Relaxed surfaces of La4In2O (I4/mmm)

Miller indices refer to the conventional cell with roughly a = 4.8 Å, c = 17.1 Å. A slab's termination, or an adsorbate's site, needn't be the most stable one. Unless it was free, the lattice is the bulk crystal's, which may come from another functional.

A (112) slab (16 In, 32 La and 8 O atoms), relaxed in PBEsol:
56
Lattice="9.1 0 0 0 13.8278 0 0 0 28.4312" pbc="T T F"
O 0.453 0 8.387
In 2.068 3.578 8.913
In 2.068 10.249 8.913
La 2.556 0 9.005
La 8.4 1.795 9.226
La 8.4 12.033 9.226
La 8.32 5.15 9.31
La 2.651 6.914 9.261
La 8.32 8.677 9.31
La 5.047 3.434 10.113
La 5.047 10.394 10.113
In 5.694 0 10.161
In 5.66 6.914 10.204
O 7.845 3.509 10.952
O 7.845 10.319 10.952
In 0.757 6.914 11.844
In 0.822 0 11.85
La 1.285 3.453 12.085
La 1.285 10.374 12.085
La 7.175 1.729 12.567
La 7.136 5.206 12.631
La 7.136 8.622 12.631
La 7.175 12.099 12.567
La 3.835 0 13.12
La 3.773 6.914 13.17
In 4.333 3.45 13.352
In 4.333 10.378 13.352
O 6.502 0 14.174
O 6.445 6.914 14.257
In 8.614 3.464 15.079
In 8.614 10.364 15.079
La 0.074 0 15.262
La 0.012 6.914 15.312
La 5.811 1.708 15.8
La 5.811 12.12 15.8
La 5.772 5.185 15.865
La 5.772 8.643 15.865
La 2.562 3.461 16.346
La 2.562 10.367 16.346
In 3.09 0 16.587
In 3.025 6.914 16.581
O 5.102 3.405 17.479
O 5.102 10.423 17.479
In 7.287 0 18.227
La 7.9 3.48 18.318
In 7.253 6.914 18.27
La 7.9 10.348 18.318
La 4.627 1.763 19.121
La 4.627 12.064 19.121
La 1.196 0 19.17
La 4.547 5.119 19.205
La 4.547 8.709 19.205
La 1.291 6.914 19.426
In 1.779 3.335 19.518
In 1.779 10.492 19.518
O 3.394 6.914 20.044

A (103) slab (16 In, 32 La and 8 O atoms), relaxed in PBEsol:
56
Lattice="9.7777 0 0 -2.4444 11.1641 0 0 0 30.385" pbc="T T F"
La -0.005 1.759 7.97
La -0.013 5.256 8.737
La 4.892 4.974 8.825
La 7.134 0.043 9.511
La 2.65 0.066 9.521
In 2.324 3.287 9.492
In 7.445 3.278 9.511
O -0.002 0.305 9.66
O 4.896 0.286 9.967
In 4.838 7.851 10.057
In 0.062 7.955 10.126
La 7.323 9.58 11.264
La 4.889 2.134 11.599
La 2.458 9.564 11.57
La 0.001 2.076 11.651
La 2.47 5.73 11.704
La 7.303 5.757 11.699
In 2.426 0.187 12.937
In 7.357 0.181 12.926
La -0.015 8.006 13.343
La 4.905 7.998 13.299
O 7.334 8.053 13.279
O 2.445 7.962 13.417
In 0.004 4.591 13.72
In 4.883 4.583 13.759
La 7.32 10.171 15.089
La 7.32 2.542 15.209
La 2.441 6.321 15.218
La 7.337 6.373 15.167
La 2.458 10.153 15.176
La 2.458 2.523 15.296
In 4.895 8.112 16.626
In -0.004 8.104 16.665
La 0.015 4.689 17.042
O 7.332 4.732 16.968
O 2.444 4.641 17.106
La 4.873 4.697 17.086
In 0.019 1.343 17.448
In 4.865 1.349 17.459
La 2.474 6.938 18.686
La 7.308 6.964 18.681
La -0.001 10.618 18.734
La 7.32 3.13 18.815
La 4.888 10.56 18.786
La 2.455 3.114 19.121
In -0.062 4.739 20.259
In 4.94 4.843 20.328
O 7.326 1.244 20.418
O 2.446 1.225 20.725
La -0.205 1.464 20.864
La 5.088 1.487 20.874
In 2.332 9.416 20.873
In 7.454 9.407 20.893
La 0.013 7.438 21.648
La 4.886 7.72 21.56
La 0.005 10.935 22.415

A (101) slab (12 In, 24 La and 6 O atoms), relaxed in PBEsol:
42
Lattice="4.8889 0 0 0 17.5311 0 0 0 29.7248" pbc="T T F"
La 2.444 0.349 7.51
O 0 0.786 7.702
La 0 2.887 8.741
In 2.444 14.942 9.094
La 0 16.94 9.838
In 0 5.787 10.179
La 2.444 12.018 10.392
In 2.444 1.698 10.52
La 2.444 7.988 10.494
In 0 10.214 11.374
La 0 13.614 11.644
La 2.444 4.606 12.128
O 0 16.329 12.187
La 2.444 16.291 12.152
O 2.444 7.373 12.812
La 0 1.583 12.979
La 0 7.314 12.962
La 2.444 10 13.703
In 2.444 13.298 13.771
La 0 15.697 14.555
In 0 4.339 14.672
In 2.444 0.336 15.052
La 2.444 6.509 15.169
In 0 8.908 15.954
La 0 12.207 16.021
La 2.444 3.092 16.746
La 2.444 14.892 16.763
O 0 14.834 16.913
O 2.444 5.878 17.538
La 0 0.07 17.597
La 0 5.916 17.573
La 2.444 8.592 18.081
In 2.444 11.992 18.35
In 0 2.978 19.205
La 0 14.219 19.231
La 0 10.189 19.333
In 2.444 16.419 19.546
La 2.444 5.266 19.887
In 0 7.264 20.631
La 2.444 1.789 20.984
O 2.444 3.89 22.022
La 0 4.327 22.215
